Relaxed structures: P4/mbm Hf3Si2(100) on Pn-3m SiC2N4(110)

5 cells of Hf3Si2(100) on 2 of SiC2N4(110), with [010] along [001]; the film is strained by +3.1% and −5.0% in the plane and +0.3% along its normal. The learned potential PET-MAD placed the film on the substrate, for up to three pairs of terminations. DFT then relaxed up to 6 Å on each side of the interface, with the rest of the substrate held and the rest of the film rigid, and the same atoms of each slab alone.

The interface (32 C, 60 Hf, 64 N and 56 Si atoms), relaxed in r2SCAN+rVV10:
212
Lattice="6.6394 0 0 0 18.7791 0 0 0 46.08" pbc="T T F"
N 1.834 4.974 6.922
N 1.834 14.364 6.922
C 1.459 5.056 8.039
C 1.459 14.445 8.039
N 1.134 5.14 9.264
N 1.134 14.53 9.264
N 4.663 1.501 10.145
N 4.663 10.89 10.145
C 5.068 2.673 10.261
N 5.552 3.739 10.331
N 5.458 6.465 10.283
C 5.068 12.062 10.261
N 5.552 13.129 10.331
N 5.458 15.854 10.283
Si 6.593 5.148 10.367
Si 6.593 14.538 10.367
C 4.733 7.362 10.498
C 4.733 16.752 10.498
N 3.877 8.237 10.742
N 3.877 17.627 10.742
Si 3.689 0.442 10.896
Si 3.689 9.832 10.896
N 2.428 1.003 11.797
N 2.428 10.392 11.797
N 0.524 5.235 11.958
N 0.524 14.624 11.958
C 1.696 0.453 12.621
C 1.696 9.843 12.621
C 1.457 4.982 12.683
C 1.457 14.372 12.683
N 0.966 0 13.429
N 2.354 4.695 13.429
N 0.966 9.389 13.429
N 2.354 14.084 13.429
Si 0 0 14.795
N 5.674 1.366 14.795
C 4.98 2.347 14.795
N 4.286 3.329 14.795
Si 3.32 4.695 14.795
N 4.286 6.061 14.795
C 4.98 7.042 14.795
N 5.674 8.024 14.795
Si 0 9.389 14.795
N 5.674 10.755 14.795
C 4.98 11.737 14.795
N 4.286 12.718 14.795
Si 3.32 14.084 14.795
N 4.286 15.45 14.795
C 4.98 16.432 14.795
N 5.674 17.413 14.795
N 0.966 0 16.161
N 2.354 4.695 16.161
N 0.966 9.389 16.161
N 2.354 14.084 16.161
C 1.66 0 17.142
C 1.66 4.695 17.142
C 1.66 9.389 17.142
C 1.66 14.084 17.142
N 2.354 0 18.124
N 0.966 4.695 18.124
N 2.354 9.389 18.124
N 0.966 14.084 18.124
Si 3.32 0 19.49
N 4.286 1.366 19.49
C 4.98 2.347 19.49
N 5.674 3.329 19.49
Si 0 4.695 19.49
N 5.674 6.061 19.49
C 4.98 7.042 19.49
N 4.286 8.024 19.49
Si 3.32 9.389 19.49
N 4.286 10.755 19.49
C 4.98 11.737 19.49
N 5.674 12.718 19.49
Si 0 14.084 19.49
N 5.674 15.45 19.49
C 4.98 16.432 19.49
N 4.286 17.413 19.49
N 2.275 0.043 20.822
N 2.316 9.33 20.846
N 0.97 4.702 20.861
N 0.976 14.075 20.856
C 1.171 0.302 21.232
C 1.174 9.174 21.185
C 2.03 4.611 21.43
N 0.031 9.012 21.582
N 0.067 0.561 21.679
N 3.093 4.518 21.997
C 1.386 14.115 21.994
N 5.245 11.068 22.785
N 5.192 17.362 22.93
N 4.971 6.205 23.1
Si 6.186 9.692 23.066
N 1.788 14.151 23.127
Si 6.108 0.012 23.184
C 4.638 11.946 23.356
C 4.631 16.408 23.413
Si 3.927 4.815 23.461
C 5.123 7.327 23.451
N 5.013 3.494 23.801
N 0.982 10.131 23.846
N 5.229 8.502 23.898
N 4.075 15.453 23.939
N 4.023 12.8 23.961
N 0.921 18.278 23.967
N 5.152 1.076 24.085
C 4.918 2.353 24.433
Si 2.885 14.138 24.452
C 1.902 10.173 24.618
C 1.88 18.085 24.651
N 2.946 10.247 25.296
N 2.899 17.882 25.351
Hf 4.285 4.006 25.908
Hf 4.181 0.872 26.034
Hf 4.225 8.554 26.067
Hf 4.124 12.014 26.106
Hf 4.122 16.068 26.121
Si 0.029 12.121 26.947
Si 0.066 4.59 27.004
Si 0.087 8.345 27.017
Si 0.022 15.892 26.968
Si 0.04 0.807 27.099
Hf 2.006 14.027 27.128
Hf 2.002 6.468 27.277
Hf 1.906 2.686 27.367
Hf 1.94 10.224 27.427
Hf 1.94 17.75 27.461
Hf 5.323 6.472 28.332
Hf 5.337 10.242 28.399
Hf 5.306 13.995 28.367
Hf 5.37 2.697 28.453
Hf 5.326 17.724 28.45
Si 3.349 4.57 28.635
Si 3.333 0.846 28.721
Si 3.338 8.339 28.656
Si 3.31 12.139 28.678
Si 3.314 15.846 28.691
Hf 0.845 4.633 29.619
Hf 0.84 8.3 29.633
Hf 0.818 12.159 29.609
Hf 0.822 15.806 29.625
Hf 0.829 0.854 29.673
Si 4.947 0.83 30.505
Si 4.961 4.598 30.463
Si 4.954 8.347 30.463
Si 4.95 12.11 30.472
Si 4.948 15.851 30.484
Hf 2.978 2.728 30.795
Hf 2.988 6.463 30.764
Hf 2.968 10.228 30.78
Hf 2.974 13.98 30.792
Hf 2.966 17.727 30.799
Hf 6.292 2.713 31.907
Hf 6.292 6.469 31.907
Hf 6.292 10.225 31.907
Hf 6.292 13.981 31.907
Hf 6.292 17.737 31.907
Si 1.642 0.836 32.232
Si 1.642 4.592 32.232
Si 1.642 8.348 32.232
Si 1.642 12.104 32.232
Si 1.642 15.86 32.232
Hf 4.149 0.839 33.111
Hf 4.149 4.595 33.111
Hf 4.149 8.351 33.111
Hf 4.149 12.106 33.111
Hf 4.149 15.862 33.111
Si 0.017 0.847 33.991
Si 0.017 4.602 33.991
Si 0.017 8.358 33.991
Si 0.017 12.114 33.991
Si 0.017 15.87 33.991
Hf 2.018 2.719 34.306
Hf 2.018 6.474 34.306
Hf 2.018 10.23 34.306
Hf 2.018 13.986 34.306
Hf 2.018 17.742 34.306
Hf 5.316 2.721 35.407
Hf 5.316 6.477 35.407
Hf 5.316 10.233 35.407
Hf 5.316 13.988 35.407
Hf 5.316 17.744 35.407
Si 3.339 0.842 35.744
Si 3.339 4.598 35.744
Si 3.339 8.353 35.744
Si 3.339 12.109 35.744
Si 3.339 15.865 35.744
Hf 0.829 0.841 36.567
Hf 0.829 4.597 36.567
Hf 0.829 8.353 36.567
Hf 0.829 12.109 36.567
Hf 0.829 15.865 36.567
Si 4.96 0.842 37.513
Si 4.96 4.598 37.513
Si 4.96 8.354 37.513
Si 4.96 12.109 37.513
Si 4.96 15.865 37.513
Hf 2.947 2.719 37.817
Hf 2.947 6.475 37.817
Hf 2.947 10.23 37.817
Hf 2.947 13.986 37.817
Hf 2.947 17.742 37.817
Hf 6.386 2.72 38.775
Hf 6.386 6.476 38.775
Hf 6.386 10.232 38.775
Hf 6.386 13.988 38.775
Hf 6.386 17.743 38.775
Si 1.552 0.841 39.175
Si 1.552 4.597 39.175
Si 1.552 8.353 39.175
Si 1.552 12.109 39.175
Si 1.552 15.865 39.175

The strained slab of P4/mbm Hf3Si2(100) alone (60 Hf and 40 Si atoms), relaxed in r2SCAN+rVV10:
100
Lattice="6.6394 0 0 0 18.7791 0 0 0 26.88" pbc="T T F"
Hf 4.133 0.852 6.931
Hf 4.133 4.605 6.931
Hf 4.133 8.362 6.931
Hf 4.133 12.118 6.931
Hf 4.133 15.873 6.931
Si 0.039 0.85 7.72
Si 0.039 4.606 7.72
Si 0.039 8.362 7.72
Si 0.039 12.118 7.72
Si 0.039 15.873 7.72
Hf 1.968 2.728 8.065
Hf 1.968 6.484 8.065
Hf 1.968 10.24 8.065
Hf 1.968 13.996 8.065
Hf 1.968 17.751 8.065
Hf 5.317 2.728 9.135
Hf 5.317 6.484 9.134
Hf 5.317 10.239 9.134
Hf 5.317 13.995 9.135
Hf 5.317 17.751 9.134
Si 3.33 0.85 9.453
Si 3.33 4.606 9.453
Si 3.33 8.362 9.453
Si 3.33 12.118 9.453
Si 3.33 15.873 9.453
Hf 0.825 0.85 10.365
Hf 0.825 4.606 10.365
Hf 0.825 8.362 10.365
Hf 0.825 12.117 10.365
Hf 0.825 15.874 10.365
Si 4.952 0.85 11.236
Si 4.952 4.606 11.236
Si 4.952 8.362 11.236
Si 4.952 12.118 11.236
Si 4.953 15.873 11.236
Hf 2.964 2.728 11.54
Hf 2.964 6.484 11.54
Hf 2.964 10.24 11.54
Hf 2.964 13.996 11.54
Hf 2.964 17.751 11.54
Hf 6.287 2.727 12.654
Hf 6.287 6.483 12.654
Hf 6.287 10.239 12.654
Hf 6.287 13.995 12.654
Hf 6.287 17.751 12.654
Si 1.637 0.85 12.979
Si 1.637 4.606 12.979
Si 1.637 8.362 12.979
Si 1.637 12.118 12.979
Si 1.637 15.873 12.979
Hf 4.144 0.853 13.859
Hf 4.144 4.609 13.859
Hf 4.144 8.364 13.859
Hf 4.144 12.12 13.859
Hf 4.144 15.876 13.859
Si 0.012 0.861 14.738
Si 0.012 4.616 14.738
Si 0.012 8.372 14.738
Si 0.012 12.128 14.738
Si 0.012 15.884 14.738
Hf 2.013 2.733 15.054
Hf 2.013 6.488 15.054
Hf 2.013 10.244 15.054
Hf 2.013 14 15.054
Hf 2.013 17.756 15.054
Hf 5.311 2.735 16.154
Hf 5.311 6.491 16.154
Hf 5.311 10.247 16.154
Hf 5.311 14.002 16.154
Hf 5.311 17.758 16.154
Si 3.334 0.856 16.491
Si 3.334 4.611 16.491
Si 3.334 8.367 16.491
Si 3.334 12.123 16.491
Si 3.334 15.879 16.491
Hf 0.824 0.855 17.314
Hf 0.824 4.611 17.314
Hf 0.824 8.367 17.314
Hf 0.824 12.123 17.314
Hf 0.824 15.879 17.314
Si 4.955 0.856 18.26
Si 4.955 4.612 18.26
Si 4.955 8.367 18.26
Si 4.955 12.123 18.26
Si 4.955 15.879 18.26
Hf 2.942 2.733 18.564
Hf 2.942 6.488 18.564
Hf 2.942 10.244 18.564
Hf 2.942 14 18.564
Hf 2.942 17.756 18.564
Hf 6.381 2.734 19.522
Hf 6.381 6.49 19.522
Hf 6.381 10.245 19.522
Hf 6.381 14.001 19.522
Hf 6.381 17.757 19.522
Si 1.547 0.855 19.922
Si 1.547 4.611 19.922
Si 1.547 8.367 19.922
Si 1.547 12.123 19.922
Si 1.547 15.878 19.922

The interface (32 C, 60 Hf, 64 N and 56 Si atoms), relaxed in r2SCAN+rVV10:
212
Lattice="6.6394 0 0 0 18.7791 0 0 0 44.8" pbc="T T F"
N 1.834 4.974 6.516
N 1.834 14.364 6.516
C 1.459 5.056 7.632
C 1.459 14.445 7.632
N 1.134 5.14 8.857
N 1.134 14.53 8.857
N 4.663 1.501 9.739
N 4.663 10.89 9.739
C 5.068 2.673 9.854
N 5.552 3.739 9.925
N 5.458 6.465 9.877
C 5.068 12.062 9.854
N 5.552 13.129 9.925
N 5.458 15.854 9.877
Si 6.593 5.148 9.961
Si 6.593 14.538 9.961
C 4.733 7.362 10.092
C 4.733 16.752 10.092
N 3.877 8.237 10.336
N 3.877 17.627 10.336
Si 3.689 0.442 10.49
Si 3.689 9.832 10.49
N 2.428 1.003 11.391
N 2.428 10.392 11.391
N 0.524 5.235 11.551
N 0.524 14.624 11.551
C 1.696 0.453 12.215
C 1.696 9.843 12.215
C 1.457 4.982 12.277
C 1.457 14.372 12.277
N 0.966 0 13.023
N 2.354 4.695 13.023
N 0.966 9.389 13.023
N 2.354 14.084 13.023
Si 0 0 14.389
N 5.674 1.366 14.389
C 4.98 2.347 14.389
N 4.286 3.329 14.389
Si 3.32 4.695 14.389
N 4.286 6.061 14.389
C 4.98 7.042 14.389
N 5.674 8.024 14.389
Si 0 9.389 14.389
N 5.674 10.755 14.389
C 4.98 11.737 14.389
N 4.286 12.718 14.389
Si 3.32 14.084 14.389
N 4.286 15.45 14.389
C 4.98 16.432 14.389
N 5.674 17.413 14.389
N 0.966 0 15.755
N 2.354 4.695 15.755
N 0.966 9.389 15.755
N 2.354 14.084 15.755
C 1.66 0 16.736
C 1.66 4.695 16.736
C 1.66 9.389 16.736
C 1.66 14.084 16.736
N 2.354 0 17.718
N 0.966 4.695 17.718
N 2.354 9.389 17.718
N 0.966 14.084 17.718
Si 3.32 0 19.084
N 4.286 1.366 19.084
C 4.98 2.347 19.084
N 5.674 3.329 19.084
Si 0 4.695 19.084
N 5.674 6.061 19.084
C 4.98 7.042 19.084
N 4.286 8.024 19.084
Si 3.32 9.389 19.084
N 4.286 10.755 19.084
C 4.98 11.737 19.084
N 5.674 12.718 19.084
Si 0 14.084 19.084
N 5.674 15.45 19.084
C 4.98 16.432 19.084
N 4.286 17.413 19.084
N 2.243 0.066 20.393
N 2.288 9.336 20.415
N 0.98 4.668 20.451
N 0.951 14.085 20.47
C 1.113 0.376 20.68
C 1.132 9.087 20.654
N 6.616 0.68 21.01
N 6.617 8.849 20.966
C 1.602 14.111 21.492
C 1.314 4.588 21.604
N 5.67 10.946 22.433
N 2.263 14.144 22.496
N 5.257 17.632 22.538
Si 6.061 0.345 22.594
Si 6.194 9.337 22.553
N 3.585 6.428 22.679
N 1.647 4.478 22.767
C 4.283 7.375 22.89
C 4.994 11.813 22.949
C 4.815 16.608 23.023
N 4.946 8.369 23.236
N 4.957 1.493 23.279
C 4.635 2.688 23.375
N 4.279 3.85 23.448
N 0.995 9.08 23.404
N 0.871 0.406 23.47
N 4.355 12.698 23.49
N 4.391 15.566 23.501
Si 2.929 5.123 23.717
Si 3.205 14.103 23.938
C 1.711 0.604 24.307
C 1.764 8.765 24.277
N 2.607 0.779 25.141
N 2.609 8.438 25.117
Hf 4.731 0.843 25.717
Hf 4.749 8.376 25.662
Hf 4.596 12.177 25.715
Hf 4.636 15.842 25.733
Hf 4.601 4.503 25.756
Si 6.508 6.371 25.899
Si 6.549 2.746 26.026
Si 6.487 10.33 25.996
Si 6.537 13.986 25.96
Si 6.506 17.682 26.019
Hf 2.431 6.552 26.592
Hf 2.417 2.522 26.744
Hf 2.41 10.127 26.728
Hf 2.454 14.03 26.662
Hf 2.423 17.811 26.742
Si 4.908 2.692 27.729
Si 4.897 6.474 27.664
Si 4.884 10.233 27.699
Si 4.918 13.984 27.727
Si 4.898 17.731 27.722
Hf 0.253 4.585 28.013
Hf 0.235 8.346 28.027
Hf 0.251 12.107 28.028
Hf 0.253 15.856 28.039
Hf 0.241 0.821 28.08
Hf 3.556 4.593 29.032
Hf 3.574 0.826 29.106
Hf 3.568 8.34 29.075
Hf 3.55 12.102 29.068
Hf 3.557 15.856 29.08
Si 1.6 2.721 29.417
Si 1.604 6.467 29.387
Si 1.596 10.225 29.409
Si 1.597 13.978 29.409
Si 1.602 17.722 29.423
Hf 5.728 2.725 30.323
Hf 5.726 6.465 30.292
Hf 5.725 10.225 30.311
Hf 5.73 13.973 30.32
Hf 5.726 17.723 30.325
Si 3.221 2.709 31.172
Si 3.221 6.465 31.172
Si 3.221 10.221 31.172
Si 3.221 13.977 31.172
Si 3.221 17.733 31.172
Hf 1.232 0.832 31.498
Hf 1.232 4.587 31.498
Hf 1.232 8.343 31.498
Hf 1.232 12.099 31.498
Hf 1.232 15.855 31.498
Hf 4.552 0.831 32.595
Hf 4.552 4.587 32.595
Hf 4.552 8.343 32.595
Hf 4.552 12.099 32.595
Hf 4.552 15.855 32.595
Si 6.54 2.71 32.92
Si 6.54 6.466 32.92
Si 6.54 10.222 32.92
Si 6.54 13.977 32.92
Si 6.54 17.733 32.92
Hf 2.41 2.708 33.776
Hf 2.41 6.464 33.776
Hf 2.41 10.22 33.776
Hf 2.41 13.976 33.776
Hf 2.41 17.731 33.776
Si 4.912 2.71 34.67
Si 4.912 6.466 34.67
Si 4.912 10.222 34.67
Si 4.912 13.978 34.67
Si 4.912 17.734 34.67
Hf 0.241 0.831 35.002
Hf 0.241 4.587 35.002
Hf 0.241 8.342 35.002
Hf 0.241 12.098 35.002
Hf 0.241 15.854 35.002
Hf 3.553 0.832 36.047
Hf 3.553 4.588 36.047
Hf 3.553 8.344 36.047
Hf 3.553 12.1 36.047
Hf 3.553 15.856 36.047
Si 1.564 2.709 36.375
Si 1.564 6.465 36.375
Si 1.564 10.221 36.375
Si 1.564 13.977 36.375
Si 1.564 17.733 36.375
Hf 5.697 2.705 37.332
Hf 5.697 6.461 37.332
Hf 5.697 10.217 37.332
Hf 5.697 13.973 37.332
Hf 5.697 17.728 37.332
Si 3.153 2.711 38.147
Si 3.153 6.467 38.147
Si 3.153 10.222 38.147
Si 3.153 13.978 38.147
Si 3.153 17.734 38.147
Hf 1.251 0.83 38.311
Hf 1.251 4.585 38.311
Hf 1.251 8.341 38.311
Hf 1.251 12.097 38.311
Hf 1.251 15.853 38.311

The strained slab of P4/mbm Hf3Si2(100) alone (60 Hf and 40 Si atoms), relaxed in r2SCAN+rVV10:
100
Lattice="6.6394 0 0 0 18.7791 0 0 0 25.6" pbc="T T F"
Hf 4.683 0.84 6.461
Hf 4.688 8.366 6.458
Hf 4.516 12.106 6.539
Hf 4.541 15.884 6.527
Hf 4.436 4.605 6.583
Si 6.439 2.828 6.673
Si 6.441 6.378 6.674
Si 6.475 10.312 6.696
Si 6.412 13.984 6.672
Si 6.482 17.689 6.702
Hf 2.348 2.493 7.494
Hf 2.35 6.719 7.493
Hf 2.379 10.062 7.495
Hf 2.335 14.018 7.528
Hf 2.387 17.9 7.496
Si 4.861 2.721 8.464
Si 4.862 6.487 8.464
Si 4.876 10.236 8.463
Si 4.853 13.995 8.467
Si 4.88 17.752 8.463
Hf 0.25 4.604 8.746
Hf 0.206 0.854 8.807
Hf 0.205 8.356 8.809
Hf 0.236 12.123 8.76
Hf 0.232 15.865 8.767
Hf 3.532 4.605 9.82
Hf 3.532 12.105 9.831
Hf 3.534 15.884 9.835
Hf 3.556 0.842 9.878
Hf 3.557 8.365 9.88
Si 1.576 2.723 10.172
Si 1.575 6.485 10.172
Si 1.573 10.235 10.173
Si 1.573 13.995 10.171
Si 1.573 17.753 10.174
Hf 5.703 2.745 11.07
Hf 5.703 6.463 11.07
Hf 5.702 10.254 11.072
Hf 5.706 13.992 11.068
Hf 5.703 17.737 11.073
Si 3.196 2.727 11.938
Si 3.196 6.482 11.938
Si 3.196 10.238 11.938
Si 3.196 13.994 11.938
Si 3.196 17.75 11.938
Hf 1.207 0.849 12.264
Hf 1.207 4.604 12.264
Hf 1.207 8.36 12.264
Hf 1.207 12.116 12.264
Hf 1.207 15.872 12.264
Hf 4.527 0.849 13.361
Hf 4.527 4.604 13.361
Hf 4.527 8.36 13.361
Hf 4.527 12.116 13.361
Hf 4.527 15.872 13.361
Si 6.516 2.727 13.686
Si 6.516 6.483 13.686
Si 6.516 10.239 13.686
Si 6.516 13.995 13.686
Si 6.516 17.75 13.686
Hf 2.385 2.725 14.542
Hf 2.385 6.481 14.542
Hf 2.385 10.237 14.542
Hf 2.385 13.993 14.542
Hf 2.385 17.749 14.542
Si 4.887 2.728 15.435
Si 4.887 6.483 15.435
Si 4.887 10.239 15.435
Si 4.887 13.995 15.435
Si 4.887 17.751 15.435
Hf 0.216 0.848 15.768
Hf 0.216 4.604 15.768
Hf 0.216 8.36 15.768
Hf 0.216 12.115 15.768
Hf 0.216 15.871 15.768
Hf 3.528 0.85 16.813
Hf 3.528 4.605 16.813
Hf 3.528 8.361 16.813
Hf 3.528 12.117 16.813
Hf 3.528 15.873 16.813
Si 1.539 2.727 17.141
Si 1.539 6.482 17.141
Si 1.539 10.238 17.141
Si 1.539 13.994 17.141
Si 1.539 17.75 17.141
Hf 5.672 2.722 18.098
Hf 5.672 6.478 18.098
Hf 5.672 10.234 18.098
Hf 5.672 13.99 18.098
Hf 5.672 17.745 18.098
Si 3.128 2.728 18.913
Si 3.128 6.484 18.913
Si 3.128 10.24 18.913
Si 3.128 13.995 18.913
Si 3.128 17.751 18.913
Hf 1.226 0.847 19.077
Hf 1.226 4.603 19.077
Hf 1.226 8.358 19.077
Hf 1.226 12.114 19.077
Hf 1.226 15.87 19.077

The interface (32 C, 60 Hf, 64 N and 56 Si atoms), relaxed in r2SCAN+rVV10:
212
Lattice="6.6394 0 0 0 18.7791 0 0 0 46.08" pbc="T T F"
N 1.834 4.974 6.941
N 1.834 14.364 6.941
C 1.459 5.056 8.058
C 1.459 14.445 8.058
N 1.134 5.14 9.283
N 1.134 14.53 9.283
N 4.663 1.501 10.164
N 4.663 10.89 10.164
C 5.068 2.673 10.28
N 5.458 6.465 10.303
C 5.068 12.062 10.28
N 5.458 15.854 10.303
N 5.552 3.739 10.351
Si 6.593 5.148 10.387
N 5.552 13.129 10.351
Si 6.593 14.538 10.387
C 4.733 7.362 10.517
C 4.733 16.752 10.517
N 3.877 8.237 10.762
N 3.877 17.627 10.762
Si 3.689 0.442 10.916
Si 3.689 9.832 10.916
N 2.428 1.003 11.817
N 2.428 10.392 11.817
N 0.524 5.235 11.977
N 0.524 14.624 11.977
C 1.696 0.453 12.64
C 1.696 9.843 12.64
C 1.457 4.982 12.703
C 1.457 14.372 12.703
N 0.966 0 13.448
N 2.354 4.695 13.448
N 0.966 9.389 13.448
N 2.354 14.084 13.448
Si 0 0 14.814
N 5.674 1.366 14.814
C 4.98 2.347 14.814
N 4.286 3.329 14.814
Si 3.32 4.695 14.814
N 4.286 6.061 14.814
C 4.98 7.042 14.814
N 5.674 8.024 14.814
Si 0 9.389 14.814
N 5.674 10.755 14.814
C 4.98 11.737 14.814
N 4.286 12.718 14.814
Si 3.32 14.084 14.814
N 4.286 15.45 14.814
C 4.98 16.432 14.814
N 5.674 17.413 14.814
N 0.966 0 16.18
N 2.354 4.695 16.18
N 0.966 9.389 16.18
N 2.354 14.084 16.18
C 1.66 0 17.162
C 1.66 4.695 17.162
C 1.66 9.389 17.162
C 1.66 14.084 17.162
N 2.354 0 18.143
N 0.966 4.695 18.143
N 2.354 9.389 18.143
N 0.966 14.084 18.143
Si 3.32 0 19.509
N 4.286 1.366 19.509
C 4.98 2.347 19.509
N 5.674 3.329 19.509
Si 0 4.695 19.509
N 5.674 6.061 19.509
C 4.98 7.042 19.509
N 4.286 8.024 19.509
Si 3.32 9.389 19.509
N 4.286 10.755 19.509
C 4.98 11.737 19.509
N 5.674 12.718 19.509
Si 0 14.084 19.509
N 5.674 15.45 19.509
C 4.98 16.432 19.509
N 4.286 17.413 19.509
N 2.267 0.069 20.831
N 2.296 9.429 20.846
N 0.969 4.73 20.879
N 0.978 14.089 20.886
C 1.116 9.201 20.971
C 1.085 0.041 21.075
N 6.57 8.992 21.125
N 6.541 0.031 21.367
C 1.524 13.874 21.947
C 1.401 4.411 21.963
N 5.377 16.549 22.5
Si 5.93 8.819 22.696
N 4.318 5.191 22.804
C 5.052 15.419 22.782
Si 6.01 18.067 22.824
C 4.612 6.353 22.85
N 4.86 7.55 22.886
N 5.029 10.256 22.948
N 3.98 2.469 23.001
N 2.05 13.669 23.016
N 4.718 14.273 22.998
N 1.826 4.14 23.064
C 4.415 1.389 23.255
N 4.816 0.261 23.589
C 4.407 11.062 23.567
Si 3.432 3.984 23.735
N 0.676 8.692 23.654
N 0.82 17.91 23.701
Si 3.439 13.697 24.062
N 3.759 11.886 24.234
C 1.393 8.259 24.525
C 1.476 18.446 24.561
N 2.142 7.871 25.407
N 2.151 0.133 25.464
Si 5.928 2.122 26.198
Si 5.892 5.87 26.187
Si 5.997 13.367 26.243
Si 5.868 17.044 26.23
Si 5.839 9.64 26.266
Hf 4.079 0.197 26.394
Hf 4.091 3.99 26.475
Hf 3.992 7.74 26.512
Hf 4.087 11.572 26.457
Hf 4.062 15.137 26.493
Hf 0.746 0.213 27.382
Hf 0.737 7.746 27.379
Hf 0.65 3.987 27.548
Hf 0.631 11.485 27.593
Hf 0.661 15.225 27.577
Si 2.704 2.146 27.9
Si 2.691 5.808 27.92
Si 2.693 9.712 27.916
Si 2.671 13.34 27.929
Si 2.704 17.034 27.9
Hf 5.183 2.083 28.808
Hf 5.178 5.879 28.814
Hf 5.161 9.604 28.841
Hf 5.167 13.372 28.83
Hf 5.174 17.109 28.818
Si 1.06 2.098 29.626
Si 1.053 5.856 29.637
Si 1.047 9.614 29.645
Si 1.057 17.114 29.63
Si 1.044 13.363 29.665
Hf 3.03 0.216 29.927
Hf 3.021 7.733 29.943
Hf 3.023 3.975 29.979
Hf 3.014 11.489 30.004
Hf 3.022 15.236 29.986
Hf 6.365 0.22 31.078
Hf 6.364 3.976 31.071
Hf 6.363 7.73 31.085
Hf 6.356 11.483 31.088
Hf 6.359 15.253 31.086
Si 4.364 2.095 31.41
Si 4.364 5.851 31.41
Si 4.364 9.606 31.41
Si 4.364 13.362 31.41
Si 4.364 17.118 31.41
Hf 1.856 2.097 32.289
Hf 1.856 5.853 32.289
Hf 1.856 9.609 32.289
Hf 1.856 13.365 32.289
Hf 1.856 17.12 32.289
Si 5.988 2.105 33.169
Si 5.988 5.861 33.169
Si 5.988 9.617 33.169
Si 5.988 13.372 33.169
Si 5.988 17.128 33.169
Hf 4.001 0.225 33.493
Hf 4.001 3.981 33.493
Hf 4.001 7.737 33.493
Hf 4.001 11.493 33.493
Hf 4.001 15.248 33.493
Hf 0.68 0.225 34.572
Hf 0.68 3.981 34.572
Hf 0.68 7.737 34.572
Hf 0.68 11.493 34.572
Hf 0.68 15.249 34.572
Si 2.668 2.103 34.901
Si 2.668 5.859 34.901
Si 2.668 9.614 34.901
Si 2.668 13.37 34.901
Si 2.668 17.126 34.901
Hf 5.172 2.102 35.78
Hf 5.172 5.857 35.78
Hf 5.172 9.613 35.78
Hf 5.172 13.369 35.78
Hf 5.172 17.125 35.78
Si 1.041 2.103 36.641
Si 1.041 5.859 36.641
Si 1.041 9.615 36.641
Si 1.041 13.371 36.641
Si 1.041 17.127 36.641
Hf 3.018 0.224 37.001
Hf 3.018 3.98 37.001
Hf 3.018 7.736 37.001
Hf 3.018 11.492 37.001
Hf 3.018 15.247 37.001
Hf 6.35 0.223 37.994
Hf 6.35 3.979 37.994
Hf 6.35 7.735 37.994
Hf 6.35 11.49 37.994
Hf 6.35 15.246 37.994
Si 4.414 2.1 38.439
Si 4.414 5.856 38.439
Si 4.414 9.612 38.439
Si 4.414 13.367 38.439
Si 4.414 17.123 38.439
Hf 1.864 2.104 39.187
Hf 1.864 5.86 39.187
Hf 1.864 9.616 39.187
Hf 1.864 13.372 39.187
Hf 1.864 17.128 39.187

The strained slab of P4/mbm Hf3Si2(100) alone (60 Hf and 40 Si atoms), relaxed in r2SCAN+rVV10:
100
Lattice="6.6394 0 0 0 18.7791 0 0 0 26.88" pbc="T T F"
Si 5.972 2.105 6.911
Si 5.972 5.861 6.911
Si 5.972 9.617 6.911
Si 5.972 13.373 6.911
Si 5.972 17.128 6.911
Hf 4.195 0.227 7.371
Hf 4.195 3.983 7.371
Hf 4.195 7.739 7.371
Hf 4.195 11.495 7.371
Hf 4.195 15.25 7.371
Hf 0.702 0.227 8.277
Hf 0.702 3.983 8.277
Hf 0.702 7.739 8.277
Hf 0.702 11.495 8.277
Hf 0.702 15.25 8.277
Si 2.728 2.105 8.626
Si 2.728 5.861 8.626
Si 2.728 9.617 8.626
Si 2.728 13.373 8.626
Si 2.728 17.128 8.626
Hf 5.224 2.105 9.555
Hf 5.224 5.861 9.555
Hf 5.224 9.617 9.555
Hf 5.224 13.373 9.555
Hf 5.224 17.129 9.555
Si 1.103 2.106 10.388
Si 1.103 5.862 10.388
Si 1.103 9.617 10.387
Si 1.103 13.373 10.388
Si 1.103 17.129 10.387
Hf 3.073 0.227 10.707
Hf 3.073 3.983 10.707
Hf 3.073 7.739 10.707
Hf 3.073 11.495 10.707
Hf 3.073 15.25 10.707
Hf 6.412 0.229 11.82
Hf 6.412 3.985 11.82
Hf 6.412 7.74 11.82
Hf 6.412 11.496 11.82
Hf 6.412 15.252 11.82
Si 4.414 2.103 12.148
Si 4.414 5.859 12.148
Si 4.414 9.615 12.148
Si 4.414 13.371 12.148
Si 4.414 17.126 12.148
Hf 1.907 2.106 13.027
Hf 1.907 5.862 13.027
Hf 1.907 9.617 13.027
Hf 1.907 13.373 13.027
Hf 1.907 17.129 13.027
Si 6.039 2.113 13.906
Si 6.039 5.869 13.906
Si 6.039 9.625 13.906
Si 6.039 13.381 13.906
Si 6.039 17.137 13.906
Hf 4.052 0.234 14.23
Hf 4.052 3.99 14.23
Hf 4.052 7.745 14.23
Hf 4.052 11.501 14.23
Hf 4.052 15.257 14.23
Hf 0.73 0.234 15.309
Hf 0.73 3.99 15.309
Hf 0.73 7.745 15.309
Hf 0.73 11.501 15.309
Hf 0.73 15.257 15.309
Si 2.719 2.111 15.638
Si 2.719 5.867 15.638
Si 2.719 9.623 15.638
Si 2.719 13.379 15.638
Si 2.719 17.135 15.638
Hf 5.223 2.11 16.518
Hf 5.223 5.866 16.518
Hf 5.223 9.622 16.518
Hf 5.223 13.377 16.518
Hf 5.223 17.133 16.518
Si 1.091 2.112 17.378
Si 1.091 5.868 17.378
Si 1.091 9.623 17.378
Si 1.091 13.379 17.378
Si 1.091 17.135 17.378
Hf 3.069 0.233 17.738
Hf 3.069 3.989 17.738
Hf 3.069 7.744 17.738
Hf 3.069 11.5 17.738
Hf 3.069 15.256 17.738
Hf 6.4 0.232 18.732
Hf 6.4 3.987 18.732
Hf 6.4 7.743 18.732
Hf 6.4 11.499 18.732
Hf 6.4 15.255 18.732
Si 4.464 2.108 19.176
Si 4.464 5.864 19.176
Si 4.464 9.62 19.176
Si 4.464 13.376 19.176
Si 4.464 17.132 19.176
Hf 1.914 2.113 19.924
Hf 1.914 5.869 19.924
Hf 1.914 9.624 19.924
Hf 1.914 13.38 19.924
Hf 1.914 17.136 19.924
